Relaxed surfaces of Cu2CdSiS4 (I-42m)

Miller indices refer to the conventional cell with roughly a = 5.5 Å, c = 10.4 Å. A slab's termination, or an adsorbate's site, needn't be the most stable one. Unless it was free, the lattice is the bulk crystal's, which may come from another functional.

A (110) slab with H added as an adsorbate (3 Cd, 6 Cu, 1 H, 12 S and 3 Si atoms, net moment 0.9 μB), relaxed in r2SCAN with the first 14 atoms held:
25
Lattice="6.4162 0 0 -1.7754 6.1657 0 0 0 25.9556" pbc="T T F"
S -0.898 5.51 5.912
Cu -0.612 3.545 6.632
S 2.522 5.664 7.721
Si 4.639 6 7.718
S 0.016 2.02 7.956
Cd 2.143 3.308 8.219
S -0.74 5.315 9.514
Cu 1.472 6.012 9.72
Cu 5.536 3.045 9.814
S 3.411 2.17 10.055
S 0.268 2.445 11.728
Si 2.344 2.987 11.728
S 2.262 5.139 11.728
Cd 4.649 6.065 11.728
S 3.391 2.197 13.417
Cu -0.847 2.988 13.691
Cu 1.436 6.077 13.691
S -0.726 5.277 13.891
S 0.08 2.01 15.569
S 2.508 5.523 15.602
Si 4.578 5.984 15.633
Cd 2.47 2.962 15.764
Cu 5.024 3.216 16.78
H 3.746 2.274 16.947
S -0.893 5.248 17.344

A (110) slab with H added as an adsorbate (3 Cd, 6 Cu, 1 H, 12 S and 3 Si atoms, net moment 0.8 μB), relaxed in r2SCAN with the first 14 atoms held:
25
Lattice="6.4162 0 0 -1.7754 6.1657 0 0 0 25.9556" pbc="T T F"
S -0.898 5.51 5.912
Cu -0.612 3.545 6.632
S 2.522 5.664 7.721
Si 4.639 6 7.718
S 0.016 2.02 7.956
Cd 2.143 3.308 8.219
S -0.74 5.315 9.514
Cu 1.472 6.012 9.72
Cu 5.536 3.045 9.814
S 3.411 2.17 10.055
S 0.268 2.445 11.728
Si 2.344 2.987 11.728
S 2.262 5.139 11.728
Cd 4.649 6.065 11.728
S 3.385 2.21 13.428
Cu 1.335 6.114 13.604
Cu -0.836 2.922 13.708
S -0.757 5.218 13.92
S 2.562 5.397 15.398
S 0.164 1.972 15.562
Si -1.725 5.994 15.674
Cd 2.756 2.598 16.021
H 2.116 5.915 16.564
Cu 5.251 3.246 16.703
S -1.065 5.27 17.487

A (110) slab (3 Cd, 6 Cu, 12 S and 3 Si atoms), relaxed in r2SCAN with the first 14 atoms held:
24
Lattice="6.4162 0 0 -1.7754 6.1657 0 0 0 25.9556" pbc="T T F"
S -0.898 5.51 5.912
Cu -0.612 3.545 6.632
S 2.522 5.664 7.721
Si 4.639 6 7.718
S 0.016 2.02 7.956
Cd 2.143 3.308 8.219
S -0.74 5.315 9.514
Cu 1.472 6.012 9.72
Cu 5.536 3.045 9.814
S 3.411 2.17 10.055
S 0.268 2.445 11.728
Si 2.344 2.987 11.728
S 2.262 5.139 11.728
Cd 4.649 6.065 11.728
S 3.411 2.17 13.4
Cu 5.537 3.045 13.643
Cu 1.471 6.013 13.736
S -0.741 5.315 13.941
Cd 2.143 3.31 15.235
S 0.015 2.02 15.501
S 2.522 5.665 15.735
Si 4.639 6 15.737
Cu -0.612 3.544 16.824
S -0.899 5.51 17.543

A (110) slab (3 Cd, 6 Cu, 12 S and 3 Si atoms), relaxed in HSE06+D4 with the first 14 atoms held:
24
Lattice="6.4162 0 0 -1.7754 6.1657 0 0 0 25.9556" pbc="T T F"
S -0.898 5.51 5.912
Cu -0.612 3.545 6.632
S 2.522 5.664 7.721
Si 4.639 6 7.718
S 0.016 2.02 7.956
Cd 2.143 3.308 8.219
S -0.74 5.315 9.514
Cu 1.472 6.012 9.72
Cu 5.536 3.045 9.814
S 3.411 2.17 10.055
S 0.268 2.445 11.728
Si 2.344 2.987 11.728
S 2.262 5.139 11.728
Cd 4.649 6.065 11.728
S 3.397 2.186 13.392
Cu 5.519 3.068 13.616
Cu 1.459 6.035 13.724
S -0.755 5.337 13.922
Cd 2.135 3.33 15.199
S 0.018 2.04 15.479
S 2.535 5.669 15.726
Si 4.641 6.035 15.7
Cu -0.629 3.546 16.842
S -0.871 5.562 17.488

A (110) slab with H added as an adsorbate (3 Cd, 6 Cu, 1 H, 12 S and 3 Si atoms, net moment 1 μB), relaxed in HSE06+D4 with the first 14 atoms held:
25
Lattice="6.4162 0 0 -1.7754 6.1657 0 0 0 25.9556" pbc="T T F"
S -0.898 5.51 5.912
Cu -0.612 3.545 6.632
S 2.522 5.664 7.721
Si 4.639 6 7.718
S 0.016 2.02 7.956
Cd 2.143 3.308 8.219
S -0.74 5.315 9.514
Cu 1.472 6.012 9.72
Cu 5.536 3.045 9.814
S 3.411 2.17 10.055
S 0.268 2.445 11.728
Si 2.344 2.987 11.728
S 2.262 5.139 11.728
Cd 4.649 6.065 11.728
S 3.396 2.192 13.394
Cu -0.846 3.002 13.652
Cu 1.446 6.063 13.686
S -0.743 5.297 13.89
S 0.09 2.01 15.536
Cd 2.451 3.012 15.61
S 2.504 5.554 15.643
Si 4.563 6.001 15.582
Cu 5.073 3.247 16.738
H 3.756 2.345 16.828
S -0.883 5.266 17.309
